Relaxed surfaces of W23Sn3Bi3 (Pma2)

Miller indices refer to the conventional cell with roughly a = 4.5 Å, b = 4.5 Å, c = 54.0 Å. A slab's termination, or an adsorbate's site, needn't be the most stable one. Unless it was free, the lattice is the bulk crystal's, which may come from another functional.

A (113) slab (24 Bi, 24 Sn and 184 W atoms), relaxed in r2SCAN+rVV10 with the first 86 atoms held:
232
Lattice="6.3433 0 0 3.1691 54.7974 0 0 0 27.234" pbc="T T F"
W 1.587 13.404 11.392
W 4.758 13.404 11.392
W 3.171 40.987 11.425
W 6.343 40.987 11.425
W 3.173 5.385 11.589
W 6.345 5.385 11.589
Bi 6.285 24.665 11.707
Bi 3.231 24.644 11.824
W 4.757 52.145 11.782
W 7.928 52.145 11.782
W 1.586 16.443 11.927
W 4.759 16.442 11.929
W 3.171 44.101 11.974
W 6.343 44.101 11.974
W 3.173 8.494 12.137
W 6.345 8.494 12.137
Bi 3.111 27.707 12.242
W 4.76 36.149 12.185
W 7.926 36.15 12.179
W 1.588 0.45 12.329
W 4.759 0.45 12.329
Bi 6.405 27.686 12.362
W 3.171 47.209 12.522
W 6.343 47.209 12.522
W 3.173 11.608 12.686
W 6.345 11.608 12.686
W 4.757 39.194 12.719
W 7.929 39.194 12.719
W 1.588 3.557 12.877
W 4.759 3.557 12.877
Bi 6.283 31.159 12.851
Bi 3.233 31.138 12.971
W 3.171 50.316 13.07
W 6.343 50.316 13.07
W 3.173 14.715 13.233
W 6.345 14.715 13.234
W 4.758 42.279 13.263
W 7.929 42.279 13.263
W 1.588 6.661 13.424
W 4.759 6.661 13.424
Sn 3.17 34.094 13.428
Sn 6.346 34.093 13.432
W 3.171 53.421 13.617
W 6.343 53.421 13.617
Sn 3.172 17.986 13.81
Sn 6.345 17.985 13.811
W 4.758 45.383 13.81
W 7.929 45.383 13.81
W 1.588 9.766 13.971
W 4.759 9.766 13.971
W 3.172 37.332 14.001
W 6.344 37.332 14.001
W 3.174 1.728 14.164
W 6.345 1.728 14.164
Sn 3.171 20.862 14.315
Sn 6.347 20.861 14.32
W 4.758 48.487 14.357
W 7.929 48.487 14.357
W 1.587 12.854 14.516
W 4.759 12.853 14.516
W 3.172 40.436 14.548
W 6.344 40.436 14.548
W 3.174 4.834 14.712
W 6.345 4.834 14.712
Bi 3.114 24.114 14.831
Bi 6.404 24.093 14.947
W 4.758 51.594 14.905
W 7.929 51.594 14.905
W 1.588 15.892 15.052
W 4.758 15.892 15.051
W 3.172 43.55 15.097
W 6.344 43.55 15.097
W 3.174 7.943 15.26
W 6.345 7.943 15.26
W 4.756 35.599 15.303
W 7.933 35.598 15.308
Bi 6.284 27.156 15.365
Bi 3.234 27.135 15.486
W 4.758 54.697 15.452
W 7.929 54.697 15.452
W 3.172 46.658 15.645
W 6.344 46.658 15.645
W 3.174 11.058 15.809
W 6.345 11.058 15.809
W 4.758 38.643 15.842
W 7.93 38.643 15.842
Sn 3.169 18.785 7.522
Sn 6.348 18.766 7.527
W 3.196 54.485 7.603
W 7.956 46.447 7.773
W 4.732 46.486 7.797
W 1.609 10.842 7.941
W 4.733 10.83 7.937
W 3.125 38.553 7.898
W 6.39 38.563 7.903
W 3.236 2.745 8.102
W 6.249 2.948 8.094
Sn 3.167 21.714 8.113
Sn 6.332 21.708 8.165
W 1.379 13.996 8.347
W 4.909 49.462 8.251
W 7.761 49.728 8.26
W 4.959 14.03 8.351
W 6.12 41.59 8.413
W 3.389 41.666 8.422
W 6.505 5.706 8.561
W 3.018 6.079 8.617
Bi 6.424 25.129 8.596
W 1.617 16.658 8.667
W 4.73 16.673 8.675
Bi 3.07 25.04 8.652
W 4.675 52.737 8.742
W 8.04 52.68 8.73
W 3.153 44.694 8.846
W 6.365 44.699 8.829
W 3.176 9.062 9.016
W 6.332 9.086 8.994
W 4.752 36.919 8.971
W 7.933 36.878 8.974
Bi 3.256 28.061 9.119
W 1.604 0.987 9.18
W 4.763 0.974 9.185
Bi 6.234 28.128 9.214
W 3.161 47.786 9.39
W 6.373 47.759 9.414
W 3.173 12.153 9.532
W 6.341 12.112 9.577
W 4.749 39.795 9.608
W 7.93 39.824 9.551
W 4.727 4.109 9.745
W 1.632 4.066 9.764
Bi 6.394 31.737 9.879
W 3.176 50.867 9.905
Bi 3.112 31.699 10.028
W 6.329 50.886 9.951
W 3.173 15.186 10.127
Sn 3.18 34.75 10.096
Sn 6.333 34.762 10.09
W 7.929 42.85 10.101
W 6.346 15.221 10.168
W 4.763 42.878 10.17
W 1.567 7.228 10.298
W 4.753 7.209 10.255
W 3.178 53.968 10.529
W 6.341 53.963 10.47
Sn 3.172 18.398 10.57
Sn 6.347 18.406 10.563
W 4.756 45.926 10.707
W 7.936 45.923 10.713
W 1.588 10.302 10.866
W 4.753 10.303 10.867
W 3.162 37.905 10.884
W 6.349 37.909 10.885
W 6.337 2.263 11.046
W 3.18 2.258 11.097
Sn 3.177 21.309 11.085
Sn 6.345 21.316 11.145
W 4.757 49.035 11.272
W 7.927 49.045 11.269
W 1.586 2.999 15.965
W 4.76 3.009 15.962
W 3.178 49.786 16.137
W 6.336 49.781 16.188
W 6.355 14.142 16.348
W 3.169 14.142 16.351
Bi 6.367 30.749 16.44
W 4.752 41.746 16.367
W 7.93 41.747 16.367
W 1.596 6.121 16.521
W 4.756 6.119 16.527
W 6.35 52.874 16.705
Sn 3.172 33.708 16.776
Sn 6.346 33.726 16.799
W 3.17 52.878 16.763
Bi 3.135 30.655 16.896
W 7.91 44.818 16.935
W 4.752 44.837 16.978
W 1.584 9.196 17.133
W 4.757 9.167 17.063
W 6.346 36.842 17.067
W 3.173 36.867 17.11
Sn 3.184 17.312 17.17
Sn 6.338 17.327 17.16
Sn 3.181 20.296 17.179
Sn 6.347 20.325 17.202
W 3.179 1.178 17.33
W 6.332 1.159 17.283
W 4.726 47.936 17.49
W 7.975 47.978 17.47
W 4.769 12.251 17.627
W 1.588 12.222 17.683
W 3.174 39.897 17.702
W 6.34 39.944 17.653
W 3.163 4.26 17.844
W 6.376 4.286 17.82
Bi 3.271 23.518 17.985
W 4.762 51.07 18.049
Bi 6.265 23.633 18.057
W 7.947 51.058 18.054
W 3.176 42.984 18.219
W 6.331 42.964 18.24
W 4.766 15.122 18.259
W 1.585 15.168 18.255
W 3.154 7.348 18.389
W 6.365 7.349 18.404
Bi 3.082 26.554 18.535
Bi 6.451 26.71 18.481
W 7.847 54.105 18.492
W 4.87 54.162 18.504
W 4.734 35.418 18.618
W 7.955 35.438 18.623
W 3.016 45.962 18.619
W 6.505 46.338 18.674
W 6.129 10.369 18.815
W 3.399 10.455 18.819
W 4.964 38.05 18.893
W 7.719 38.088 18.898
W 1.419 2.317 18.975
W 4.913 2.585 18.984
W 6.248 49.095 19.14
W 3.234 49.301 19.132
W 3.12 13.48 19.331
W 6.394 13.492 19.337
W 4.734 41.219 19.301
W 7.95 41.207 19.296
W 4.732 5.557 19.438
W 1.618 5.599 19.462
Bi 6.306 30.518 19.46
W 6.368 52.357 19.631
Bi 3.199 30.562 19.939
Sn 3.166 33.53 19.978
Sn 6.351 33.521 20.07

A (117) slab (24 Bi, 24 Sn and 184 W atoms), relaxed in r2SCAN+rVV10 with the first 86 atoms held:
232
Lattice="6.3433 0 0 3.1657 58.3535 0 0 0 26.4087" pbc="T T F"
W 1.591 5.864 11.093
W 4.763 5.864 11.093
W 3.174 35.213 11.164
W 6.345 35.213 11.164
W 3.172 52.219 11.301
W 6.344 52.219 11.301
Sn 3.176 11.028 11.502
Sn 6.349 11.028 11.503
W 4.759 40.204 11.502
W 7.931 40.204 11.502
Sn 3.177 28.05 11.649
Sn 6.344 28.051 11.645
W 4.758 57.196 11.634
W 7.929 57.196 11.634
W 3.173 45.181 11.835
W 6.345 45.181 11.835
W 3.177 3.833 11.972
W 6.349 3.833 11.972
W 4.76 33.185 12.044
W 7.932 33.185 12.044
Bi 3.114 20.86 12.052
Bi 6.408 20.814 12.165
W 4.758 50.157 12.167
W 7.93 50.157 12.167
W 1.592 8.717 12.268
W 4.762 8.718 12.266
W 3.174 38.138 12.367
W 6.345 38.138 12.367
W 3.172 55.136 12.501
W 6.344 55.136 12.501
Sn 3.174 13.73 12.612
Sn 6.35 13.728 12.616
W 4.759 43.119 12.701
W 7.931 43.119 12.701
W 1.592 1.758 12.833
W 4.763 1.758 12.833
W 3.175 31.092 12.898
W 6.346 31.092 12.898
W 3.173 48.096 13.034
W 6.345 48.096 13.035
W 3.177 6.75 13.172
W 6.349 6.75 13.172
W 4.76 36.083 13.236
W 7.932 36.083 13.236
Bi 6.286 24.102 13.386
W 4.758 53.075 13.368
W 7.93 53.075 13.368
Bi 3.237 24.056 13.499
W 3.174 41.057 13.568
W 6.345 41.057 13.568
W 3.172 58.055 13.702
W 6.344 58.055 13.702
Bi 3.117 16.796 13.812
W 1.586 29.121 13.799
W 4.764 29.118 13.804
Bi 6.407 16.751 13.921
W 4.759 46.036 13.902
W 7.931 46.036 13.902
W 1.592 4.657 14.026
W 4.763 4.657 14.026
W 3.175 34.007 14.097
W 6.346 34.007 14.097
W 3.173 51.012 14.234
W 6.345 51.012 14.234
Sn 3.178 9.821 14.437
Sn 6.348 9.822 14.435
W 4.76 38.998 14.436
W 7.932 38.998 14.436
Sn 3.173 26.845 14.578
Sn 6.349 26.843 14.582
W 4.758 55.989 14.567
W 7.93 55.989 14.567
W 3.174 43.974 14.768
W 6.345 43.974 14.768
W 3.178 2.626 14.905
W 6.35 2.626 14.905
Bi 6.287 19.653 14.985
W 4.761 31.978 14.977
W 7.933 31.978 14.977
Bi 3.237 19.607 15.098
W 4.759 48.95 15.101
W 7.931 48.95 15.101
W 1.591 7.511 15.199
W 4.764 7.51 15.201
W 3.175 36.931 15.3
W 6.346 36.931 15.3
Bi 6.315 26.954 7.291
Bi 3.242 26.741 7.627
W 4.759 38.469 7.581
W 7.931 38.468 7.581
W 4.758 55.4 7.719
W 7.93 55.399 7.719
Bi 3.09 19.446 7.838
W 3.173 43.403 7.896
W 6.345 43.404 7.896
W 3.178 2.045 8.031
W 6.349 2.045 8.031
Bi 6.449 19.155 7.982
W 4.727 32.058 8.019
W 7.965 32.064 8.018
W 4.759 48.367 8.229
W 7.93 48.367 8.229
W 1.593 7.112 8.335
W 4.761 7.125 8.336
W 3.174 36.54 8.272
W 6.346 36.538 8.271
W 3.172 53.464 8.443
W 6.344 53.464 8.443
Sn 3.174 29.637 8.475
Sn 6.349 29.699 8.458
Sn 3.178 12.005 8.586
Sn 6.346 12.005 8.592
W 4.759 41.476 8.587
W 7.931 41.476 8.587
W 1.592 0.117 8.722
W 4.763 0.117 8.722
W 3.173 46.44 8.921
W 6.345 46.44 8.92
W 4.756 34.427 9.032
W 7.935 34.43 9.038
W 3.177 5.087 9.057
W 6.349 5.088 9.055
Bi 6.282 21.922 9.118
W 1.593 9.692 9.214
W 4.761 9.695 9.219
Bi 3.302 22.119 9.185
W 4.758 51.388 9.26
W 7.93 51.388 9.261
W 3.173 39.375 9.436
W 6.345 39.376 9.435
W 3.172 56.353 9.555
W 6.344 56.353 9.555
Sn 3.169 14.777 9.782
Sn 6.351 14.773 9.795
W 4.759 44.343 9.757
W 7.931 44.343 9.757
W 1.591 2.998 9.881
W 4.763 2.999 9.88
Bi 6.387 25.55 9.951
W 3.174 32.35 10.025
W 6.346 32.353 10.008
W 3.173 49.321 10.086
W 6.344 49.321 10.086
W 3.176 7.916 10.285
W 6.349 7.918 10.285
Bi 3.129 25.406 10.32
W 4.76 37.282 10.328
W 7.931 37.282 10.329
W 4.758 54.275 10.472
W 7.93 54.275 10.472
Bi 3.246 18.018 10.6
W 3.173 42.267 10.654
W 6.345 42.267 10.653
W 3.178 0.909 10.785
W 6.349 0.908 10.785
Bi 6.268 17.932 10.817
W 4.766 30.311 10.831
W 7.926 30.309 10.835
W 4.759 47.236 10.987
W 7.93 47.236 10.987
W 3.173 53.931 15.413
W 6.344 53.931 15.413
Sn 3.174 12.528 15.492
Sn 6.347 12.553 15.481
W 4.76 41.918 15.619
W 7.931 41.918 15.619
W 1.592 0.537 15.747
W 4.764 0.537 15.747
W 3.174 29.937 15.798
W 6.348 29.946 15.81
W 3.173 46.894 15.93
W 6.345 46.894 15.93
W 3.178 5.525 16.085
W 6.349 5.526 16.085
Bi 6.385 23.106 16.231
W 4.761 34.874 16.181
W 7.933 34.874 16.181
Bi 3.097 22.85 16.325
W 4.759 51.848 16.315
W 7.93 51.848 16.315
W 3.174 39.835 16.513
W 6.346 39.834 16.513
W 3.172 56.814 16.642
W 6.344 56.814 16.642
Bi 3.291 15.623 16.688
W 1.579 27.972 16.797
W 4.776 27.977 16.79
W 4.76 44.821 16.846
W 7.931 44.821 16.846
Bi 6.291 15.79 16.926
W 1.592 3.391 16.968
W 4.764 3.391 16.967
W 3.174 32.82 17.004
W 6.35 32.828 17.006
W 3.173 49.777 17.14
W 6.345 49.777 17.14
W 4.76 37.739 17.365
W 7.932 37.739 17.365
Sn 3.189 25.693 17.465
W 4.758 54.728 17.482
W 7.93 54.728 17.482
Sn 3.178 8.506 17.558
Sn 6.349 8.504 17.558
W 3.174 42.702 17.682
W 6.346 42.701 17.682
W 3.178 1.309 17.814
W 6.35 1.309 17.814
Bi 6.486 18.643 17.939
W 4.762 30.806 17.856
W 7.935 30.801 17.855
Bi 3.099 18.357 17.988
W 4.759 47.708 17.961
W 7.931 47.708 17.961
W 1.593 6.137 18.139
W 4.763 6.137 18.139
Sn 6.341 25.797 18.062
W 3.175 35.808 18.053
W 6.347 35.808 18.054
Sn 3.174 11.377 18.203
Sn 6.349 11.38 18.184
W 3.173 52.798 18.17
W 6.344 52.798 18.17
W 4.76 40.783 18.376
W 7.932 40.783 18.376
W 4.758 57.736 18.512
W 7.93 57.735 18.511
W 6.346 28.82 18.588
W 3.181 28.884 18.572
W 3.174 45.767 18.681
W 6.345 45.766 18.681
W 3.178 4.296 18.856
W 6.349 4.298 18.856

A (112) slab (24 Bi, 24 Sn and 184 W atoms), relaxed in r2SCAN+rVV10 with the first 85 atoms held:
232
Lattice="6.3433 0 0 -0.0017 54.3365 0 0 0 27.258" pbc="T T F"
W 1.588 3.587 11.543
W 4.76 3.587 11.542
W 0.001 43.642 11.46
W 3.173 43.642 11.46
Sn 0.001 18.046 11.644
Sn 3.175 18.045 11.646
W 0.001 46.776 11.829
W 3.173 46.776 11.829
W 1.588 6.718 11.91
W 4.76 6.718 11.91
Sn 0 20.946 11.984
Sn 3.176 20.946 11.988
W 1.585 35.716 12.123
W 4.762 35.715 12.128
W 0.001 49.909 12.197
W 3.173 49.909 12.197
W 1.588 9.849 12.278
W 4.76 9.849 12.278
Bi 6.286 24.223 12.312
Bi 3.233 24.209 12.429
W 1.588 38.786 12.486
W 4.759 38.786 12.486
W 1.589 12.962 12.645
W 4.76 12.963 12.644
W 0.001 53.041 12.565
W 3.173 53.041 12.565
Bi 3.113 27.291 12.67
Bi 0.063 27.276 12.792
W 0.003 1.835 12.933
W 3.175 1.835 12.933
W 1.588 41.897 12.852
W 4.759 41.897 12.852
W 1.587 16.027 13.004
W 4.761 16.027 13.006
Bi 6.284 30.772 13.08
Bi 3.235 30.758 13.201
W 1.588 45.028 13.22
W 4.759 45.028 13.22
W 0.003 4.968 13.302
W 3.175 4.968 13.301
Sn 0.004 33.734 13.492
Sn 3.172 33.735 13.487
W 1.588 48.158 13.588
W 4.759 48.158 13.588
W 0.003 8.103 13.67
W 3.175 8.103 13.67
W 0.002 37.001 13.873
W 3.174 37.001 13.873
W 0.003 11.244 14.039
W 3.175 11.244 14.039
W 1.588 51.291 13.956
W 4.759 51.291 13.956
W 0.002 40.131 14.241
W 3.174 40.131 14.241
W 1.589 0.084 14.324
W 4.761 0.084 14.324
W 0.003 14.377 14.408
W 3.174 14.377 14.407
W 0.002 43.271 14.61
W 3.174 43.271 14.61
W 1.589 3.217 14.692
W 4.761 3.217 14.692
Sn 0.004 17.675 14.796
Sn 3.174 17.675 14.794
W 0.002 46.406 14.979
W 3.174 46.406 14.979
W 1.589 6.348 15.06
W 4.761 6.348 15.06
Sn 0.005 20.575 15.138
Sn 3.172 20.576 15.134
W 1.591 35.345 15.278
W 4.757 35.346 15.273
W 0.002 49.539 15.347
W 3.174 49.539 15.347
W 1.589 9.478 15.428
W 4.761 9.478 15.428
Bi 3.116 23.852 15.462
Bi 0.062 23.838 15.579
W 1.588 38.415 15.636
W 4.76 38.415 15.636
W 0.002 52.67 15.715
W 3.174 52.67 15.715
W 1.589 12.592 15.794
W 4.761 12.592 15.795
Bi 6.285 26.92 15.82
W 0.055 8.828 7.58
W 3.13 8.794 7.591
W 0.054 37.891 7.725
W 3.114 37.908 7.727
W 6.175 11.829 7.868
W 3.39 12.051 7.865
W 1.622 51.986 7.87
W 4.722 52.06 7.884
W 3.379 40.861 8.06
W 6.151 41.093 8.061
W 4.911 0.648 8.158
W 1.434 0.981 8.174
W 3.085 14.805 8.201
Sn 0.012 18.152 8.183
W 0.073 15.12 8.257
W 0.212 43.853 8.385
W 2.968 44.191 8.426
W 1.783 3.762 8.488
W 4.593 4.106 8.519
Sn 3.182 18.42 8.623
W 4.759 7.093 8.743
W 1.576 7.108 8.768
W 3.37 46.986 8.773
W 6.154 47.3 8.799
W 1.581 36.266 8.887
W 4.768 36.318 8.873
Sn 0.002 21.14 9.01
W 0.022 50.295 9.037
W 1.591 10.209 9.12
Sn 3.186 21.34 9.051
W 3.154 50.308 9.053
W 4.742 10.174 9.153
Bi 0.081 24.489 9.174
Bi 3.066 24.561 9.203
W 1.591 39.244 9.325
W 4.78 39.227 9.362
W 0.036 53.392 9.438
W 3.161 53.419 9.416
W 1.574 13.27 9.488
W 4.79 13.309 9.526
Bi 6.241 27.543 9.64
Bi 3.258 27.629 9.61
W 1.615 42.276 9.704
W 4.742 42.329 9.714
W 3.209 2.174 9.781
W 6.319 2.228 9.772
W 1.61 16.348 9.795
W 4.748 16.313 9.774
W 6.338 5.329 10.118
Bi 0.052 31.182 10.084
Sn 3.185 34.217 10.112
Sn 6.335 34.217 10.119
W 1.564 45.436 10.06
W 4.786 45.389 10.061
W 3.161 5.348 10.154
Bi 3.114 31.167 10.235
W 1.58 48.525 10.4
W 4.745 48.546 10.45
W 3.161 8.442 10.549
W 0.011 8.451 10.533
W 0.016 37.402 10.734
W 3.173 37.4 10.727
W 1.597 51.643 10.836
W 4.753 51.641 10.822
W 0.001 11.577 10.934
W 3.18 11.59 10.923
W 0.003 40.534 11.125
W 3.186 40.514 11.136
W 4.769 0.438 11.216
W 1.588 0.456 11.206
W 0.011 14.734 11.294
W 3.172 14.71 11.272
W 6.338 1.482 16.043
W 1.598 41.523 15.977
W 4.751 41.541 15.989
W 3.176 1.462 16.051
Bi 3.265 26.968 16.136
W 1.587 15.685 16.177
W 4.764 15.689 16.17
W 1.582 44.674 16.329
W 4.76 44.66 16.343
W 0.001 4.617 16.44
W 3.167 4.618 16.419
Bi 0.024 30.57 16.702
W 1.593 47.808 16.722
W 4.75 47.806 16.71
W 6.322 7.714 16.825
W 3.169 7.729 16.869
Sn 0.006 33.57 16.864
Sn 3.166 33.561 16.864
W 0.001 36.701 16.97
W 3.177 36.717 17.011
W 1.599 50.905 17.097
W 4.765 50.925 17.146
W 3.169 10.814 17.171
W 0.025 10.875 17.2
Bi 3.138 30.505 17.151
W 3.198 39.765 17.398
W 6.336 39.83 17.375
W 0.003 13.932 17.54
W 3.176 13.969 17.503
W 4.784 54.027 17.484
W 1.552 54.079 17.475
W 1.602 2.831 17.84
W 4.723 2.864 17.817
W 0.029 42.891 17.751
W 3.134 42.938 17.761
Sn 3.181 20.006 18.045
Sn 0.001 20.081 18.073
W 3.184 46.03 18.132
W 6.315 46.056 18.11
W 4.739 5.939 18.226
W 1.604 5.962 18.195
Sn 3.184 16.978 18.322
Sn 6.335 17.001 18.3
W 1.413 9.011 18.442
W 4.935 9.286 18.487
W 3.194 49.141 18.494
W 6.329 49.155 18.51
Bi 3.29 23.265 18.597
W 1.609 35.412 18.615
W 4.741 35.356 18.594
Bi 6.281 23.405 18.715
W 4.995 38.013 18.735
W 0.182 52.15 18.74
W 1.345 38.137 18.753
W 2.971 52.486 18.769
W 1.818 12.248 18.916
W 4.532 12.158 18.909
Bi 0.132 26.515 18.922
W 1.77 40.98 19.026
W 3.329 0.929 19.083
W 6.18 1.279 19.106
Bi 3.109 26.312 19.143
W 4.569 41.359 19.065
W 0.059 4.177 19.38
W 3.135 4.269 19.384
W 4.804 14.74 19.36
W 1.547 14.78 19.355
W 4.917 44.109 19.369
W 1.441 44.447 19.377
Bi 6.303 30.487 19.728
W 1.622 47.406 19.661
W 4.73 47.464 19.674
Sn 0.012 33.52 20.067
Sn 3.161 33.563 20.071
Bi 3.193 30.593 20.193
